Relaxed crystal structures

Cd31MoSe32 (Pm-3m), relaxed in r2SCAN:
{"group": "Pm-3m", "cell": {"a": 11.363}, "sites": [["Cd", "1a", 0, 0, 0], ["Cd", "3c", 0, 0.5, 0.5], ["Cd", "3d", 0.5, 0, 0], ["Cd", "12i", 0, 0.2497, 0.2497], ["Cd", "12j", 0.5, 0.2496, 0.2496], ["Mo", "1b", 0.5, 0.5, 0.5], ["Se", "6e", 0.2515, 0, 0], ["Se", "6f", 0.2648, 0.5, 0.5], ["Se", "8g", 0.2501, 0.2501, 0.2501], ["Se", "12h", 0.2534, 0.5, 0]]}

Cd31MnSe32 (P-1), relaxed in r2SCAN:
{"group": "P-1", "cell": {"a": 11.369, "b": 11.369, "c": 11.371, "alpha": 90.05, "beta": 90.08, "gamma": 90.02}, "sites": [["Cd", "1a", 0, 0, 0], ["Cd", "1b", 0, 0, 0.5], ["Cd", "1c", 0, 0.5, 0], ["Cd", "1d", 0.5, 0, 0], ["Cd", "1e", 0.5, 0.5, 0], ["Cd", "1f", 0.5, 0, 0.5], ["Cd", "1g", 0, 0.5, 0.5], ["Cd", "2i", 0.0002, 0.2502, 0.2499], ["Cd", "2i", 0.0001, 0.75, 0.25], ["Cd", "2i", 0.2501, 0.0001, 0.25], ["Cd", "2i", 0.25, 0.0001, 0.75], ["Cd", "2i", 0.25, 0.2502, 0.0001], ["Cd", "2i", 0.2504, 0.2507, 0.5001], ["Cd", "2i", 0.2505, 0.5, 0.7494], ["Cd", "2i", 0.25, 0.75, 0], ["Cd", "2i", 0.2507, 0.5001, 0.2505], ["Cd", "2i", 0.2506, 0.7497, 0.5002], ["Cd", "2i", 0.5, 0.2509, 0.7496], ["Cd", "2i", 0.4997, 0.7494, 0.7494], ["Mn", "1h", 0.5, 0.5, 0.5], ["Se", "2i", 0.0025, 0.5049, 0.2449], ["Se", "2i", 0.0026, 0.0048, 0.742], ["Se", "2i", 0.0061, 0.7498, 0.9957], ["Se", "2i", 0.0074, 0.2527, 0.4956], ["Se", "2i", 0.2431, 0.0031, 0.9958], ["Se", "2i", 0.2494, 0.2431, 0.2468], ["Se", "2i", 0.2488, 0.7435, 0.7475], ["Se", "2i", 0.2499, 0.2565, 0.7536], ["Se", "2i", 0.2501, 0.7572, 0.253], ["Se", "2i", 0.2513, 0.5046, 0.4956], ["Se", "2i", 0.2565, 0.4971, 0.0051], ["Se", "2i", 0.257, 0.9961, 0.5042], ["Se", "2i", 0.4929, 0.256, 0.5065], ["Se", "2i", 0.4939, 0.7505, 0.0066], ["Se", "2i", 0.4973, 0.9929, 0.7555], ["Se", "2i", 0.4986, 0.4931, 0.2608]]}

Cd31VSe32 (C2/m), relaxed in r2SCAN:
{"group": "C2/m", "cell": {"a": 16.078, "b": 16.055, "c": 11.357, "beta": 90.06}, "sites": [["Cd", "2a", 0, 0, 0], ["Cd", "2b", 0, 0.5, 0], ["Cd", "2c", 0, 0, 0.5], ["Cd", "4e", 0.25, 0.25, 0], ["Cd", "4f", 0.25, 0.25, 0.5], ["Cd", "4g", 0, 0.2498, 0], ["Cd", "4h", 0, 0.2504, 0.5], ["Cd", "4i", 0.2503, 0, 0], ["Cd", "4i", 0.2511, 0, 0.5001], ["Cd", "8j", 0.1244, 0.3755, 0.2509], ["Cd", "8j", 0.125, 0.1249, 0.25], ["Cd", "8j", 0.1252, 0.125, 0.75], ["Cd", "8j", 0.1246, 0.3753, 0.7494], ["V", "2d", 0, 0.5, 0.5], ["Se", "4i", 0.0023, 0, 0.7604], ["Se", "4i", 0.245, 0, 0.2542], ["Se", "4i", 0.2542, 0, 0.7462], ["Se", "4i", 0.4981, 0, 0.2609], ["Se", "8j", 0.0046, 0.2494, 0.2453], ["Se", "8j", 0.1175, 0.38, 0.5026], ["Se", "8j", 0.1223, 0.1242, 0.5025], ["Se", "8j", 0.1249, 0.377, 0.9973], ["Se", "8j", 0.1297, 0.1272, 0.9975], ["Se", "8j", 0.248, 0.25, 0.7416]]}

Cd31WSe32 (Pm-3m), relaxed in r2SCAN:
{"group": "Pm-3m", "cell": {"a": 11.363}, "sites": [["Cd", "1a", 0, 0, 0], ["Cd", "3c", 0, 0.5, 0.5], ["Cd", "3d", 0.5, 0, 0], ["Cd", "12i", 0, 0.2497, 0.2497], ["Cd", "12j", 0.5, 0.2496, 0.2496], ["W", "1b", 0.5, 0.5, 0.5], ["Se", "6e", 0.2517, 0, 0], ["Se", "6f", 0.2672, 0.5, 0.5], ["Se", "8g", 0.25, 0.25, 0.25], ["Se", "12h", 0.2538, 0.5, 0]]}

Cd31NiSe32 (P-1), relaxed in r2SCAN:
{"group": "P-1", "cell": {"a": 11.348, "b": 16.054, "c": 16.086, "alpha": 90, "beta": 90.07, "gamma": 90.07}, "sites": [["Cd", "1a", 0, 0, 0], ["Cd", "1b", 0, 0, 0.5], ["Cd", "1c", 0, 0.5, 0], ["Cd", "1d", 0.5, 0, 0], ["Cd", "1g", 0, 0.5, 0.5], ["Cd", "1h", 0.5, 0.5, 0.5], ["Cd", "2i", 0, 0.0001, 0.7498], ["Cd", "2i", 0.0002, 0.2501, 0], ["Cd", "2i", 0, 0.2497, 0.2502], ["Cd", "2i", 0, 0.2496, 0.4999], ["Cd", "2i", 0.0001, 0.2502, 0.7503], ["Cd", "2i", 0.0001, 0.4999, 0.7504], ["Cd", "2i", 0.25, 0.1248, 0.1253], ["Cd", "2i", 0.2502, 0.1249, 0.8747], ["Cd", "2i", 0.2499, 0.3749, 0.3749], ["Cd", "2i", 0.25, 0.3753, 0.6255], ["Cd", "2i", 0.2499, 0.6252, 0.3751], ["Cd", "2i", 0.2501, 0.6253, 0.6248], ["Cd", "2i", 0.25, 0.8749, 0.1249], ["Cd", "2i", 0.2502, 0.8747, 0.8752], ["Cd", "2i", 0.251, 0.624, 0.8758], ["Cd", "2i", 0.251, 0.8758, 0.3759], ["Cd", "2i", 0.252, 0.1239, 0.376], ["Cd", "2i", 0.2515, 0.1241, 0.624], ["Cd", "2i", 0.2515, 0.3761, 0.1242], ["Cd", "2i", 0.2521, 0.3759, 0.8761], ["Cd", "2i", 0.253, 0.6242, 0.1241], ["Cd", "2i", 0.253, 0.8759, 0.6243], ["Cd", "2i", 0.5, 0.245, 0.7457], ["Cd", "2i", 0.4999, 0.2489, 0.4989], ["Cd", "2i", 0.5, 0.2527, 0.9978], ["Cd", "2i", 0.4999, 0.2545, 0.245], ["Cd", "2i", 0.4997, 0.5012, 0.2489], ["Cd", "2i", 0.4999, 0.9976, 0.7471], ["Ni", "1e", 0.5, 0.5, 0], ["Ni", "1f", 0.5, 0, 0.5], ["Se", "2i", 0.0044, 0.6266, 0.3691], ["Se", "2i", 0.0046, 0.1274, 0.8698], ["Se", "2i", 0.0046, 0.3696, 0.3729], ["Se", "2i", 0.0049, 0.8703, 0.8721], ["Se", "2i", 0.0062, 0.1232, 0.3736], ["Se", "2i", 0.0065, 0.374, 0.8764], ["Se", "2i", 0.0065, 0.6235, 0.8725], ["Se", "2i", 0.0066, 0.8728, 0.3761], ["Se", "2i", 0.2385, 0.0004, 0.998], ["Se", "2i", 0.2386, 0.4999, 0.4979], ["Se", "2i", 0.2472, 0.7512, 0.0056], ["Se", "2i", 0.2475, 0.2496, 0.0075], ["Se", "2i", 0.2489, 0.0014, 0.7446], ["Se", "2i", 0.2485, 0.2508, 0.5074], ["Se", "2i", 0.2486, 0.7491, 0.5056], ["Se", "2i", 0.2493, 0.9994, 0.243], ["Se", "2i", 0.2499, 0.4991, 0.2447], ["Se", "2i", 0.2507, 0.501, 0.743], ["Se", "2i", 0.2569, 0.5004, 0.0003], ["Se", "2i", 0.2568, 0.9997, 0.5002], ["Se", "2i", 0.2615, 0.7485, 0.2505], ["Se", "2i", 0.2617, 0.2491, 0.2526], ["Se", "2i", 0.2618, 0.2509, 0.7526], ["Se", "2i", 0.2617, 0.7514, 0.7504], ["Se", "2i", 0.4944, 0.6214, 0.8872], ["Se", "2i", 0.4943, 0.8867, 0.379], ["Se", "2i", 0.495, 0.1166, 0.3912], ["Se", "2i", 0.4955, 0.3801, 0.3741], ["Se", "2i", 0.4948, 0.3908, 0.8837], ["Se", "2i", 0.4955, 0.8815, 0.8732], ["Se", "2i", 0.4958, 0.1274, 0.8819], ["Se", "2i", 0.4956, 0.6263, 0.3807]]}

Cd31RuSe32 (P1), relaxed in r2SCAN:
{"group": "P1", "cell": {"a": 11.363, "b": 11.359, "c": 11.362, "alpha": 89.88, "beta": 90.16, "gamma": 90.02}, "sites": [["Ru", "1a", 0, 1.0001, 0.0001], ["Cd", "1a", 0.2492, 0, 0.2499], ["Cd", "1a", 0.5001, 0, 0.5001], ["Cd", "1a", 0.7508, 0, 0.7509], ["Cd", "1a", 0.7524, 0.2463, -0.001], ["Cd", "1a", 0.001, 0.2471, 0.2471], ["Cd", "1a", 0.2503, 0.2503, 0.5001], ["Cd", "1a", 0.5, 0.2499, 0.7491], ["Cd", "1a", 0.5, 0.5002, 0], ["Cd", "1a", 0.7511, 0.4995, 0.2496], ["Cd", "1a", 0, 0.5, 0.5], ["Cd", "1a", 0.2489, 0.5007, 0.7504], ["Cd", "1a", 0.2462, 0.7525, 0.0011], ["Cd", "1a", 0.5004, 0.7501, 0.2509], ["Cd", "1a", 0.75, 0.75, 0.5001], ["Cd", "1a", -0.0007, 0.7527, 0.7527], ["Cd", "1a", 0.2462, 0.0008, 0.7519], ["Cd", "1a", 0.4927, -0.0002, -0.0004], ["Cd", "1a", 0.7521, -0.0006, 0.2467], ["Cd", "1a", -0.0003, 0.0001, 0.4959], ["Cd", "1a", -0.0001, 0.2487, 0.7502], ["Cd", "1a", 0.249, 0.2494, 0], ["Cd", "1a", 0.5008, 0.2492, 0.2496], ["Cd", "1a", 0.7505, 0.2497, 0.4992], ["Cd", "1a", 0.7499, 0.5002, 0.7491], ["Cd", "1a", -0.0003, 0.4954, 0.0001], ["Cd", "1a", 0.2503, 0.5001, 0.2512], ["Cd", "1a", 0.5001, 0.5001, 0.5001], ["Cd", "1a", 0.4995, 0.751, 0.7506], ["Cd", "1a", 0.7514, 0.7516, 0], ["Cd", "1a", 0.0001, 0.7503, 0.2488], ["Cd", "1a", 0.2496, 0.7504, 0.5009], ["Se", "1a", 0.2275, 0.0047, 0.0047], ["Se", "1a", 0.4976, 0.0036, 0.2551], ["Se", "1a", 0.7501, 0.0037, 0.5027], ["Se", "1a", -0.0043, 0.0047, 0.7759], ["Se", "1a", 0.004, 0.2272, -0.0041], ["Se", "1a", 0.2441, 0.258, 0.2575], ["Se", "1a", 0.5034, 0.2597, 0.4954], ["Se", "1a", 0.7412, 0.2592, 0.7553], ["Se", "1a", 0.7618, 0.5038, 0.0032], ["Se", "1a", -0.0022, 0.5041, 0.2542], ["Se", "1a", 0.2497, 0.5038, 0.5043], ["Se", "1a", 0.4952, 0.5044, 0.765], ["Se", "1a", 0.5038, 0.7626, -0.0026], ["Se", "1a", 0.7416, 0.7551, 0.2586], ["Se", "1a", 0.0035, 0.7594, 0.4982], ["Se", "1a", 0.2444, 0.7564, 0.7571], ["Se", "1a", 0.5034, -0.003, 0.7452], ["Se", "1a", 0.7762, -0.0039, -0.0039], ["Se", "1a", 0.0043, -0.0055, 0.2263], ["Se", "1a", 0.2501, -0.003, 0.4977], ["Se", "1a", 0.2588, 0.2446, 0.7427], ["Se", "1a", 0.4976, 0.2373, 0.0031], ["Se", "1a", 0.7572, 0.2444, 0.2435], ["Se", "1a", -0.0025, 0.2407, 0.5026], ["Se", "1a", 0.003, 0.4965, 0.7459], ["Se", "1a", 0.2381, 0.497, -0.0028], ["Se", "1a", 0.5041, 0.4952, 0.235], ["Se", "1a", 0.7504, 0.4958, 0.4953], ["Se", "1a", 0.7551, 0.7413, 0.7415], ["Se", "1a", -0.0039, 0.7753, 0.0033], ["Se", "1a", 0.2593, 0.7421, 0.2444], ["Se", "1a", 0.4959, 0.7405, 0.5043]]}
